Relaxed surfaces of Zr8N4B5As (R-3m)

Miller indices refer to the conventional cell with roughly a = 3.2 Å, c = 149.0 Å. A slab's termination, or an adsorbate's site, needn't be the most stable one. Unless it was free, the lattice is the bulk crystal's, which may come from another functional.

A (0001) slab with B2 beyond the crystal's formula (6 As, 32 B, 24 N and 48 Zr atoms, net moment 1.3 μB), relaxed in r2SCAN:
110
Lattice="3.2321 0 0 0 5.5981 0 0 0 89.7242" pbc="T T F"
As 0 0.097 7.466
Zr 0 1.846 9.526
Zr 1.616 4.675 9.531
B 0 0.009 11.219
B 1.616 0.939 11.227
B 1.616 2.8 11.202
B 0 3.74 11.203
Zr 0 1.875 12.961
Zr 1.616 4.671 12.961
N 0 0.003 14.403
N 1.616 2.808 14.403
Zr 1.616 0.941 15.652
Zr 0 3.739 15.657
N 0 1.873 16.919
N 1.616 4.672 16.919
Zr 0 0.007 18.367
Zr 1.616 2.805 18.368
B 1.616 0.939 20.075
B 0 1.873 20.114
B 0 3.738 20.074
B 1.616 4.671 20.114
Zr 0 0.007 21.818
Zr 1.616 2.805 21.818
N 1.616 0.94 23.269
N 0 3.739 23.268
Zr 0 1.874 24.542
Zr 1.616 4.673 24.542
N 0 0.007 25.787
N 1.616 2.806 25.787
Zr 1.616 0.94 27.226
Zr 0 3.739 27.226
B 0 0.007 28.976
B 0 1.873 28.975
B 1.616 2.806 28.976
B 1.616 4.672 28.975
Zr 1.616 0.939 30.671
Zr 0 3.738 30.671
As 0 0.004 32.698
As 1.616 2.804 32.698
Zr 1.616 0.937 34.721
Zr 0 3.736 34.722
B 0 1.869 36.399
B 1.616 4.669 36.399
B 0 0.003 36.451
B 1.616 2.802 36.451
Zr 1.616 0.936 38.164
Zr 0 3.735 38.164
N 0 1.87 39.6
N 1.616 4.669 39.6
Zr 0 0.004 40.894
Zr 1.616 2.803 40.894
N 1.616 0.937 42.176
N 0 3.736 42.176
Zr 0 1.87 43.536
Zr 1.616 4.669 43.536
Zr 1.616 2.795 46.188
Zr 0 5.594 46.188
N 1.616 0.929 47.548
N 0 3.729 47.548
Zr 0 1.862 48.83
Zr 1.616 4.661 48.83
N 1.616 2.795 50.124
N 0 5.594 50.124
Zr 1.616 0.93 51.56
Zr 0 3.729 51.56
B 0 1.863 53.273
B 1.616 2.796 53.325
B 1.616 4.662 53.273
B 0 5.595 53.325
Zr 1.616 0.929 55.003
Zr 0 3.729 55.002
As 0 1.862 57.026
As 1.616 4.66 57.027
Zr 1.616 0.927 59.053
Zr 0 3.726 59.053
B 0 1.859 60.748
B 1.616 2.792 60.75
B 1.616 4.659 60.748
B 0 5.591 60.75
Zr 1.616 0.926 62.498
Zr 0 3.725 62.498
N 0 1.859 63.937
N 1.616 4.658 63.937
Zr 1.616 2.791 65.182
Zr 0 5.591 65.182
N 1.616 0.926 66.455
N 0 3.725 66.456
Zr 0 1.86 67.906
Zr 1.616 4.659 67.906
B 1.616 0.927 69.649
B 1.616 2.793 69.61
B 0 3.726 69.65
B 0 5.591 69.61
Zr 0 1.859 71.357
Zr 1.616 4.66 71.356
N 1.616 2.792 72.805
N 0 5.592 72.805
Zr 1.616 0.925 74.072
Zr 0 3.725 74.067
N 0 1.863 75.321
N 1.616 4.657 75.321
Zr 1.616 2.794 76.763
Zr 0 5.589 76.763
B 1.616 0.927 78.498
B 0 1.857 78.505
B 0 3.724 78.521
B 1.616 4.664 78.523
Zr 0 0.02 80.198
Zr 1.616 2.789 80.193
As 0 1.769 82.258

A (0001) slab (2 As, 10 B, 8 N and 16 Zr atoms, net moment 1.7 μB), relaxed in r2SCAN:
36
Lattice="3.2321 0 0 -1.616 2.7991 0 0 0 61.8717" pbc="T T F"
Zr 0 0 7.534
N 1.616 0.933 8.859
Zr 0 1.866 10.134
N 0 0 11.434
Zr 1.616 0.933 12.875
B 0 0 14.638
B 0 1.866 14.582
Zr 1.616 0.933 16.313
As 0 1.866 18.335
Zr 1.616 0.933 20.359
B 0 0 22.054
B 0 1.866 22.053
Zr 1.616 0.933 23.803
N 0 1.866 25.243
Zr 0 0 26.485
N 1.616 0.933 27.761
Zr 0 1.866 29.212
B 0 0 30.914
B 1.616 0.933 30.958
Zr 0 1.866 32.66
N 0 0 34.111
Zr 1.616 0.933 35.387
N 0 1.866 36.628
Zr 0 0 38.069
B 1.616 0.933 39.818
B 0 1.866 39.818
Zr 0 0 41.513
As 0 1.866 43.537
Zr 0 0 45.558
B 1.616 0.933 47.234
B 0 1.866 47.29
Zr 0 0 48.997
N 1.616 0.933 50.438
Zr 0 1.866 51.738
N 0 0 53.013
Zr 1.616 0.933 54.337

A (0001) slab with B6N4Zr8 beyond the crystal's formula (2 As, 16 B, 12 N and 24 Zr atoms, net moment 1.8 μB), relaxed in r2SCAN:
54
Lattice="3.2321 0 0 -1.616 2.7991 0 0 0 85.6764" pbc="T T F"
Zr 0 0 7.55
B 1.616 0.933 9.19
B 0 1.866 9.21
Zr 0 0 10.945
N 1.616 0.933 12.395
Zr 0 1.866 13.65
N 0 0 14.906
Zr 1.616 0.933 16.353
B 0 0 18.103
B 0 1.866 18.063
Zr 1.616 0.933 19.803
N 0 1.866 21.257
Zr 0 0 22.534
N 1.616 0.933 23.774
Zr 0 1.866 25.213
B 0 0 26.965
B 1.616 0.933 26.962
Zr 0 1.866 28.658
As 1.616 0.933 30.68
Zr 0 1.866 32.699
B 0 0 34.375
B 1.616 0.933 34.428
Zr 0 1.866 36.14
N 0 0 37.577
Zr 1.616 0.933 38.87
N 0 1.866 40.153
Zr 0 0 41.513
Zr 1.616 0.933 44.164
N 0 1.866 45.524
Zr 0 0 46.806
N 1.616 0.933 48.1
Zr 0 1.866 49.536
B 0 0 51.248
B 1.616 0.933 51.302
Zr 0 1.866 52.978
As 0 0 54.997
Zr 0 1.866 57.019
B 0 0 58.714
B 1.616 0.933 58.712
Zr 0 1.866 60.464
N 0 0 61.902
Zr 1.616 0.933 63.142
N 0 1.866 64.42
Zr 0 0 65.873
B 1.616 0.933 67.574
B 0 1.866 67.613
Zr 0 0 69.323
N 1.616 0.933 70.77
Zr 0 1.866 72.026
N 0 0 73.282
Zr 1.616 0.933 74.731
B 0 0 76.487
B 0 1.866 76.466
Zr 1.616 0.933 78.127
